Relaxed surfaces of Si3N4 (P-3m1)

Miller indices refer to the conventional cell with roughly a = 2.9 Å, c = 9.3 Å. A slab's termination, or an adsorbate's site, needn't be the most stable one. Unless it was free, the lattice is the bulk crystal's, which may come from another functional.

A (0001) slab (8 N and 6 Si atoms), relaxed in r2SCAN:
14
Lattice="2.858 0 0 -1.429 2.4751 0 0 0 29.7955" pbc="T T F"
N 0 1.65 6.861
Si 1.429 0.825 7.374
N 1.429 0.825 9.12
Si 0 0 10.089
N 0 1.65 11.058
Si 0 1.65 12.804
N 1.429 0.825 13.316
N 0 1.65 16.48
Si 1.429 0.825 16.991
N 1.429 0.825 18.737
Si 0 0 19.706
N 0 1.65 20.675
Si 0 1.65 22.421
N 1.429 0.825 22.934
